Relaxed structures: I41md NbAs(103) on P41212 TeO2(110)

4 cells of NbAs(103) on 2 of TeO2(110), with [010] along [1-10]; the film is strained by −2.2% and −2.8% in the plane and +2.0% along its normal. The learned potential PET-MAD placed the film on the substrate, for up to three pairs of terminations. DFT then relaxed up to 6 Å on each side of the interface, with the rest of the substrate held and the rest of the film rigid, and the same atoms of each slab alone.

The interface (40 As, 40 Nb, 96 O and 48 Te atoms), relaxed in r2SCAN+rVV10:
224
Lattice="6.7541 0 0 0 15.2001 0 0 0 48" pbc="T T F"
O 4.801 0.999 6.877
O 4.801 8.599 6.877
Te 0.072 0.448 7.341
Te 3.284 1.982 7.345
Te 0.072 8.049 7.341
Te 3.284 9.582 7.345
O 2.216 0.449 7.61
O 2.216 8.049 7.61
O 0.128 1.951 8.454
O 6.411 6.646 8.479
O 0.128 9.551 8.454
O 6.411 14.246 8.479
O 3.731 2.397 9.156
O 2.911 5.323 9.219
O 3.731 9.997 9.156
O 2.911 12.924 9.219
O 5.436 4.394 9.964
O 5.436 11.994 9.964
O 1.33 3.455 10.306
O 1.33 11.055 10.306
Te 3.364 4.003 10.382
Te 3.364 11.603 10.382
Te 6.614 5.776 10.475
Te 6.614 13.376 10.475
Te 0.114 2.041 10.581
Te 0.114 9.641 10.581
O 1.271 0.549 10.749
Te 3.362 7.571 10.671
O 1.271 8.149 10.749
Te 3.362 15.171 10.671
O 5.359 7.1 11.032
O 5.359 14.7 11.032
O 3.705 1.386 11.895
O 2.868 6.176 11.88
O 3.705 8.986 11.895
O 2.868 13.776 11.88
O 6.356 5.154 12.514
O 6.356 12.754 12.514
O 0.426 2.323 12.655
O 0.426 9.923 12.655
O 4.713 3.311 13.521
O 2.041 4.289 13.521
O 4.713 10.911 13.521
O 2.041 11.889 13.521
Te 0 3.8 13.774
Te 0 11.4 13.774
Te 3.531 1.9 13.928
Te 3.223 5.7 13.928
Te 3.531 9.5 13.928
Te 3.223 13.3 13.928
Te 0 0 14.083
Te 0 7.6 14.083
O 4.713 0.489 14.336
O 2.041 7.111 14.336
O 4.713 8.089 14.336
O 2.041 14.711 14.336
O 0.407 1.411 15.264
O 6.347 6.189 15.264
O 0.407 9.011 15.264
O 6.347 13.789 15.264
O 3.784 2.389 15.97
O 2.97 5.211 15.97
O 3.784 9.989 15.97
O 2.97 12.811 15.97
O 1.336 3.311 16.898
O 5.418 4.289 16.898
O 1.336 10.911 16.898
O 5.418 11.889 16.898
Te 3.377 3.8 17.151
Te 3.377 11.4 17.151
Te 0.154 1.9 17.305
Te 6.6 5.7 17.305
Te 0.154 9.5 17.305
Te 6.6 13.3 17.305
Te 3.377 0 17.46
Te 3.377 7.6 17.46
O 1.336 0.489 17.713
O 5.418 7.111 17.713
O 1.336 8.089 17.713
O 5.418 14.711 17.713
O 3.784 1.411 18.641
O 2.97 6.189 18.641
O 3.784 9.011 18.641
O 2.97 13.789 18.641
O 0.407 2.389 19.347
O 6.347 5.211 19.347
O 0.407 9.989 19.347
O 6.347 12.811 19.347
O 4.713 3.311 20.275
O 2.041 4.289 20.275
O 4.713 10.911 20.275
O 2.041 11.889 20.275
Te 0 3.8 20.528
Te 0 11.4 20.528
Te 3.531 1.9 20.683
Te 3.223 5.7 20.683
Te 3.531 9.5 20.683
Te 3.223 13.3 20.683
Te 0 0 20.837
Te 0 7.6 20.837
O 4.713 0.489 21.09
O 2.041 7.111 21.09
O 4.713 8.089 21.09
O 2.041 14.711 21.09
O 6.347 13.74 21.923
O 6.384 6.163 22.011
O 0.396 9.02 21.987
O 0.4 1.368 22.166
O 3.761 2.341 22.747
O 2.893 5.165 22.734
O 3.847 10.006 22.738
O 3.055 12.845 22.717
O 5.413 4.252 23.393
O 1.377 10.939 23.415
O 5.448 11.909 23.795
O 1.361 3.238 23.891
Te 3.448 3.796 23.897
Te 3.335 11.418 23.928
Te 6.588 5.62 24.012
Te 0.14 1.81 24.069
Te 0.238 9.552 24.058
Te 6.624 13.373 24.081
Te 3.47 7.741 24.188
O 5.477 14.883 24.21
O 1.419 8.141 24.403
Te 3.374 15.133 24.39
O 5.443 7.014 24.477
O 1.287 0.524 24.769
O 2.941 6.233 25.423
O 3.837 8.959 25.489
O 3.156 13.682 25.462
O 3.837 1.256 25.747
O 6.09 4.566 25.882
O 0.689 10.408 25.896
O 6.366 13.109 26.039
Te 6.107 11.399 26.832
O 0.752 6.639 27.09
Te 2.81 6.784 27.268
O 4.832 6.677 27.382
Te 6.187 5.385 27.559
Te 4.111 0.519 27.684
O 2.753 4.944 27.942
O 0.612 12.045 28.138
O 4.401 12.366 28.217
As 0.912 2.415 29.265
As 4.317 2.536 29.403
As 2.571 9.958 29.381
As 5.921 9.95 29.476
Nb 2.495 4.359 29.798
Nb 4.251 11.863 29.91
Nb 0.899 11.846 30.021
Nb 6.104 4.269 30.141
As 0.939 14.425 30.185
As 5.995 6.849 30.258
As 2.542 6.89 30.275
As 4.322 14.463 30.253
Nb 2.613 1.074 30.835
Nb 6.013 1.064 30.855
Nb 0.89 8.712 30.939
Nb 4.263 8.656 30.941
As 4.253 4.635 31.975
As 0.959 4.647 32.079
As 5.977 12.25 32.053
As 2.598 12.263 32.079
As 4.296 1.45 32.821
As 0.933 1.464 32.816
Nb 5.98 6.448 32.788
Nb 2.617 6.491 32.818
Nb 0.915 14.093 32.786
Nb 4.295 14.09 32.815
As 5.959 9.042 32.877
As 2.595 9.066 32.868
Nb 2.622 3.289 33.515
Nb 5.98 3.299 33.483
Nb 0.907 10.905 33.506
Nb 4.288 10.906 33.531
As 0.918 6.889 34.754
As 4.295 6.889 34.754
As 2.607 14.489 34.754
As 5.984 14.489 34.754
Nb 0.918 1.121 35.444
Nb 4.295 1.121 35.444
Nb 2.607 8.721 35.444
Nb 5.984 8.721 35.444
As 0.918 3.69 35.477
As 4.295 3.69 35.477
As 2.607 11.29 35.477
As 5.984 11.29 35.477
Nb 2.607 5.513 36.158
Nb 5.984 5.513 36.158
Nb 0.918 13.113 36.158
Nb 4.295 13.113 36.158
As 2.607 1.5 37.422
As 5.984 1.5 37.422
As 0.919 9.1 37.422
As 4.296 9.1 37.422
Nb 0.919 3.382 38.055
Nb 4.296 3.382 38.055
As 0.917 6.001 38.08
As 4.294 6.001 38.08
Nb 2.607 10.983 38.055
Nb 5.984 10.983 38.055
As 2.606 13.601 38.08
As 5.983 13.601 38.08
Nb 0.92 0.243 39.034
Nb 4.297 0.243 39.034
Nb 2.608 7.844 39.034
Nb 5.986 7.844 39.034
As 2.609 3.875 39.977
As 5.986 3.875 39.977
As 0.921 11.476 39.977
As 4.298 11.476 39.977
Nb 0.919 5.641 40.547
Nb 4.296 5.641 40.547
Nb 2.608 13.241 40.547
Nb 5.985 13.241 40.547
Nb 0.92 2.286 40.944
Nb 4.298 2.286 40.944
Nb 2.609 9.886 40.944
Nb 5.986 9.886 40.944
As 2.609 0.394 41.271
As 5.986 0.394 41.271
As 0.921 7.994 41.271
As 4.298 7.994 41.271

The strained slab of I41md NbAs(103) alone (40 As and 40 Nb atoms), relaxed in r2SCAN+rVV10:
80
Lattice="6.7541 0 0 0 15.2001 0 0 0 25.6" pbc="T T F"
As 0.914 2.541 6.839
As 4.29 2.542 6.841
As 2.602 10.143 6.842
As 5.979 10.139 6.838
As 2.601 6.774 7.505
As 5.978 6.774 7.504
As 0.912 14.374 7.504
As 4.29 14.374 7.505
Nb 2.601 4.229 7.749
Nb 5.98 4.229 7.749
Nb 0.91 11.829 7.749
Nb 4.294 11.829 7.749
Nb 2.602 1.039 8.245
Nb 5.979 1.04 8.244
Nb 0.913 8.639 8.245
Nb 4.29 8.639 8.245
As 0.913 4.676 9.611
As 4.29 4.676 9.61
As 2.602 12.276 9.608
As 5.979 12.277 9.612
As 0.913 1.453 10.205
As 4.29 1.453 10.205
Nb 2.602 6.507 10.176
Nb 5.979 6.508 10.176
As 2.602 9.053 10.205
As 5.979 9.053 10.205
Nb 0.913 14.108 10.176
Nb 4.29 14.107 10.176
Nb 2.602 3.271 10.929
Nb 5.979 3.271 10.929
Nb 0.913 10.871 10.929
Nb 4.29 10.871 10.929
As 0.913 6.902 12.147
As 4.29 6.902 12.147
As 2.602 14.502 12.147
As 5.979 14.502 12.147
Nb 0.913 1.135 12.838
Nb 4.29 1.135 12.838
Nb 2.602 8.735 12.838
Nb 5.979 8.735 12.838
As 0.913 3.703 12.87
As 4.29 3.703 12.87
As 2.602 11.303 12.87
As 5.979 11.303 12.87
Nb 2.602 5.526 13.551
Nb 5.979 5.526 13.551
Nb 0.913 13.126 13.551
Nb 4.29 13.126 13.551
As 2.602 1.513 14.816
As 5.979 1.513 14.816
As 0.913 9.113 14.816
As 4.29 9.113 14.816
Nb 0.913 3.396 15.448
Nb 4.29 3.396 15.448
Nb 2.602 10.996 15.448
Nb 5.979 10.996 15.448
As 0.912 6.014 15.473
As 4.289 6.014 15.473
As 2.6 13.614 15.473
As 5.978 13.614 15.473
Nb 0.915 0.257 16.427
Nb 4.292 0.257 16.427
Nb 2.603 7.857 16.427
Nb 5.98 7.857 16.427
As 2.604 3.889 17.37
As 5.981 3.889 17.37
As 0.915 11.489 17.37
As 4.292 11.489 17.37
Nb 0.914 5.654 17.94
Nb 4.291 5.654 17.94
Nb 2.603 13.255 17.94
Nb 5.98 13.255 17.94
Nb 0.915 2.299 18.337
Nb 4.292 2.299 18.337
Nb 2.604 9.899 18.337
Nb 5.981 9.899 18.337
As 2.604 0.407 18.665
As 5.981 0.407 18.665
As 0.915 8.007 18.665
As 4.292 8.007 18.665

The interface (40 As, 40 Nb, 96 O and 48 Te atoms), relaxed in r2SCAN+rVV10:
224
Lattice="6.7541 0 0 0 15.2001 0 0 0 48" pbc="T T F"
O 5.139 2.938 6.627
O 5.139 10.538 6.627
Te 3.637 2.231 7.323
Te 3.637 9.831 7.323
Te 6.246 7.58 7.432
Te 6.246 15.18 7.432
O 4.346 0.399 7.629
O 4.346 7.999 7.629
O 0.322 1.213 8.55
O 6.204 6.059 8.499
O 0.322 8.813 8.55
O 6.204 13.659 8.499
O 3.799 2.478 9.232
O 3.799 10.078 9.232
O 2.92 5.314 9.336
O 2.92 12.914 9.336
O 1.272 3.252 10.105
O 1.272 10.852 10.105
O 5.357 4.215 10.357
O 5.357 11.815 10.357
Te 3.271 3.938 10.483
Te 3.271 11.538 10.483
Te 0.089 1.886 10.623
Te 6.542 5.653 10.58
Te 0.089 9.486 10.623
Te 6.542 13.253 10.58
Te 3.306 7.555 10.753
Te 3.306 15.155 10.753
O 5.351 7.076 10.982
O 5.351 14.676 10.982
O 1.258 0.441 11.053
O 1.258 8.042 11.053
O 3.745 1.356 11.972
O 2.918 6.146 11.97
O 3.745 8.956 11.972
O 2.918 13.745 11.97
O 0.411 2.395 12.637
O 0.411 9.995 12.637
O 6.377 5.246 12.68
O 6.377 12.846 12.68
O 4.713 3.311 13.594
O 2.041 4.289 13.594
O 4.713 10.911 13.594
O 2.041 11.889 13.594
Te 0 3.8 13.847
Te 0 11.4 13.847
Te 3.531 1.9 14.001
Te 3.223 5.7 14.001
Te 3.531 9.5 14.001
Te 3.223 13.3 14.001
Te 0 0 14.155
Te 0 7.6 14.155
O 4.713 0.489 14.409
O 2.041 7.111 14.409
O 4.713 8.089 14.409
O 2.041 14.711 14.409
O 0.407 1.411 15.337
O 6.347 6.189 15.337
O 0.407 9.011 15.337
O 6.347 13.789 15.337
O 3.784 2.389 16.043
O 2.97 5.211 16.043
O 3.784 9.989 16.043
O 2.97 12.811 16.043
O 1.336 3.311 16.971
O 5.418 4.289 16.971
O 1.336 10.911 16.971
O 5.418 11.889 16.971
Te 3.377 3.8 17.224
Te 3.377 11.4 17.224
Te 0.154 1.9 17.378
Te 6.6 5.7 17.378
Te 0.154 9.5 17.378
Te 6.6 13.3 17.378
Te 3.377 0 17.533
Te 3.377 7.6 17.533
O 1.336 0.489 17.786
O 5.418 7.111 17.786
O 1.336 8.089 17.786
O 5.418 14.711 17.786
O 3.784 1.411 18.714
O 2.97 6.189 18.714
O 3.784 9.011 18.714
O 2.97 13.789 18.714
O 0.407 2.389 19.419
O 6.347 5.211 19.419
O 0.407 9.989 19.419
O 6.347 12.811 19.419
O 4.713 3.311 20.348
O 2.041 4.289 20.348
O 4.713 10.911 20.348
O 2.041 11.889 20.348
Te 0 3.8 20.601
Te 0 11.4 20.601
Te 3.531 1.9 20.755
Te 3.223 5.7 20.755
Te 3.531 9.5 20.755
Te 3.223 13.3 20.755
Te 0 0 20.91
Te 0 7.6 20.91
O 4.713 0.489 21.163
O 2.041 7.111 21.163
O 4.713 8.089 21.163
O 2.041 14.711 21.163
O 0.363 1.477 22.041
O 0.385 9.059 22.046
O 6.343 6.237 22.171
O 6.341 13.833 22.151
O 3.875 2.364 22.782
O 3.042 5.176 22.791
O 3.829 9.959 22.79
O 3.032 12.782 22.798
O 1.415 3.284 23.697
O 1.412 10.901 23.728
O 5.494 11.831 23.701
O 5.516 4.266 23.794
Te 3.444 3.757 23.98
Te 3.457 11.373 23.996
Te 0.224 1.876 24.12
Te 6.708 5.697 24.146
Te 0.267 9.462 24.144
Te 6.631 13.283 24.159
Te 3.461 0.15 24.279
O 1.381 0.419 24.297
Te 3.559 7.794 24.273
O 1.491 8.045 24.325
O 5.42 14.608 24.712
O 5.544 7.028 24.767
O 3.776 1.52 25.427
O 3.898 9.164 25.413
O 3.008 6.367 25.565
O 2.818 13.954 25.572
O 0.677 2.248 26.153
O 0.638 9.864 26.172
O 6.394 12.57 26.201
O 6.608 5 26.272
O 2.58 4.212 27.039
O 2.329 11.894 27.2
Te 0.676 3.695 27.312
Te 3.642 5.796 27.255
Te 0.422 11.303 27.329
Te 3.047 13.665 27.442
O 1.457 14.382 28.131
O 2.472 6.883 28.224
As 2.918 1.508 29.533
As 4.535 9.03 29.541
As 6.217 1.394 29.557
As 1.087 9.072 29.598
Nb 1.238 14.813 30.147
Nb 2.811 7.218 30.23
As 2.9 4.638 30.331
As 6.201 4.738 30.269
As 4.52 12.322 30.273
Nb 6.183 7.311 30.423
As 1.134 12.245 30.375
Nb 4.502 14.901 30.426
Nb 1.168 2.822 31.015
Nb 4.587 2.85 31.043
Nb 2.84 10.419 30.994
Nb 6.17 10.457 31.092
As 6.257 14.464 32.227
As 1.168 6.872 32.256
As 4.49 6.869 32.27
As 2.806 14.474 32.265
Nb 2.833 5.026 32.927
Nb 6.215 5.044 32.904
Nb 1.152 12.626 32.944
Nb 4.523 12.649 32.904
As 2.848 2.466 32.969
As 6.244 2.477 32.982
As 1.154 10.067 32.979
As 4.493 10.08 32.989
Nb 4.539 0.632 33.638
Nb 6.206 8.245 33.646
Nb 1.15 0.643 33.675
Nb 2.83 8.24 33.68
As 1.149 4.634 34.892
As 4.526 4.634 34.892
As 2.837 12.234 34.892
As 6.214 12.234 34.892
As 2.837 0.233 35.615
As 6.214 0.233 35.615
Nb 2.837 2.801 35.582
Nb 6.214 2.801 35.582
As 1.148 7.833 35.615
As 4.525 7.833 35.615
Nb 1.149 10.401 35.582
Nb 4.526 10.401 35.582
Nb 2.837 6.01 36.295
Nb 6.214 6.01 36.295
Nb 1.148 13.61 36.295
Nb 4.525 13.61 36.295
As 1.149 2.423 37.56
As 4.526 2.423 37.56
As 2.837 10.023 37.56
As 6.214 10.023 37.56
Nb 2.837 0.54 38.192
Nb 6.214 0.54 38.192
As 1.147 5.522 38.218
As 4.524 5.522 38.218
Nb 1.149 8.14 38.192
Nb 4.526 8.14 38.192
As 2.836 13.122 38.218
As 6.213 13.122 38.218
Nb 2.838 3.679 39.171
Nb 6.216 3.679 39.171
Nb 1.15 11.279 39.171
Nb 4.527 11.279 39.171
As 1.151 0.047 40.114
As 4.528 0.047 40.114
As 2.839 7.647 40.114
As 6.216 7.647 40.114
Nb 1.149 5.881 40.685
Nb 4.527 5.881 40.685
Nb 2.838 13.482 40.685
Nb 6.215 13.482 40.685
Nb 2.839 1.637 41.081
Nb 6.216 1.637 41.081
Nb 1.151 9.237 41.081
Nb 4.527 9.237 41.081
As 1.151 3.529 41.409
As 4.528 3.529 41.409
As 2.839 11.129 41.409
As 6.216 11.129 41.409
